Relaxed point defects in BaPd3Cu2 (P6/mmm)

Each is one defect in a periodic cell, named by the atoms that it adds and removes. Nearby atoms may have rearranged, and its site needn't be the most stable one. Unless it was free, the lattice is the bulk crystal's, which may come from another functional.

One Ba vacancy (Ba8Cu18Pd27), relaxed in r2SCAN:
53
Lattice="0 9.6564 0 8.3627 -4.8282 0 0 0 -12.1321" pbc="T T T"
Pd 4.181 -2.414 -10.246
Pd 4.181 2.414 -10.246
Pd 0 4.828 -10.246
Pd 6.959 -2.396 -10.06
Pd 2.808 0 -10.06
Pd 1.404 2.432 -10.06
Pd 6.959 2.396 -10.06
Pd 5.555 4.828 -10.06
Pd 1.404 7.224 -10.06
Ba 0 0 -8.252
Cu 5.51 -3.181 -8.096
Cu 2.852 -1.647 -8.096
Ba 5.575 0 -8.099
Cu 2.852 1.647 -8.096
Cu 5.51 3.181 -8.096
Cu 0 3.294 -8.096
Ba 2.788 4.828 -8.099
Cu 0 6.363 -8.096
Pd 4.181 -2.414 -6.066
Pd 6.975 -2.424 -6.066
Pd 2.776 0 -6.066
Pd 1.388 2.404 -6.066
Pd 4.181 2.414 -6.066
Pd 6.975 2.424 -6.066
Pd 0 4.828 -6.066
Pd 5.586 4.828 -6.066
Pd 1.388 7.252 -6.066
Cu 5.51 -3.181 -4.036
Cu 2.852 -1.647 -4.036
Ba 5.575 0 -4.033
Cu 2.852 1.647 -4.036
Cu 5.51 3.181 -4.036
Cu 0 3.294 -4.036
Ba 2.788 4.828 -4.033
Cu 0 6.363 -4.036
Ba 0 0 -3.881
Pd 6.959 -2.396 -2.072
Pd 2.808 0 -2.072
Pd 1.404 2.432 -2.072
Pd 6.959 2.396 -2.072
Pd 5.555 4.828 -2.072
Pd 1.404 7.224 -2.072
Pd 4.181 -2.414 -1.886
Pd 4.181 2.414 -1.886
Pd 0 4.828 -1.886
Cu 5.876 -3.393 0
Cu 2.486 -1.435 0
Ba 5.575 0 0
Cu 2.486 1.435 0
Cu 0 2.871 0
Cu 5.876 3.393 0
Ba 2.788 4.828 0
Cu 0 6.786 0
